Relaxed surfaces of BaSrTi2O6 (I4mm)

Miller indices refer to the conventional cell with roughly a = 5.6 Å, c = 8.2 Å. A slab's termination, or an adsorbate's site, needn't be the most stable one. Unless it was free, the lattice is the bulk crystal's, which may come from another functional.

A (110) slab (5 Ba, 30 O, 5 Sr and 10 Ti atoms), relaxed in r2SCAN with the first 20 atoms held:
50
Lattice="5.623 0 0 -0.0972 5.6222 0 0 0 33.546" pbc="T T F"
Ti 2.782 0.029 13.812
O 1.465 1.323 13.812
O 4.259 1.341 13.821
Ti 5.545 2.84 13.812
O 4.228 4.134 13.812
O 1.398 4.152 13.803
Sr 5.603 0.019 15.783
O 0.011 2.74 15.783
Ba 2.775 2.799 15.783
O 2.786 5.564 15.783
O 4.259 1.341 17.745
Ti 2.782 0.029 17.754
O 1.465 1.323 17.754
Ti 5.545 2.84 17.754
O 4.228 4.134 17.754
O 1.398 4.152 17.763
O 0.023 2.753 19.725
Sr 2.743 2.831 19.725
Ba -0.085 5.61 19.725
O 2.774 5.551 19.725
O -0.016 2.703 7.923
Ba 2.766 2.808 7.912
O 2.823 5.592 7.923
Sr 5.595 0.027 8.194
Ti 2.795 0.022 9.819
O 1.456 1.356 9.845
Ti 5.552 2.827 9.819
O 4.195 4.143 9.845
O 1.372 4.178 9.817
O 4.244 1.356 9.88
O 0.032 2.764 11.847
O 2.763 5.542 11.847
Sr 2.743 2.831 11.868
Ba -0.085 5.61 11.879
Ti 2.778 0.035 21.672
O 1.48 1.323 21.686
O 4.266 1.334 21.702
Ti 5.539 2.844 21.672
O 1.407 4.144 21.677
O 4.228 4.119 21.686
O 0.014 2.741 23.671
Ba 2.782 2.793 23.738
O 2.786 5.56 23.671
Sr 5.614 0.009 23.834
Ti 2.774 0.028 25.523
Ti 5.546 2.848 25.523
O 1.481 1.266 25.611
O 4.289 1.312 25.631
O 1.416 4.135 25.644
O 4.286 4.12 25.611
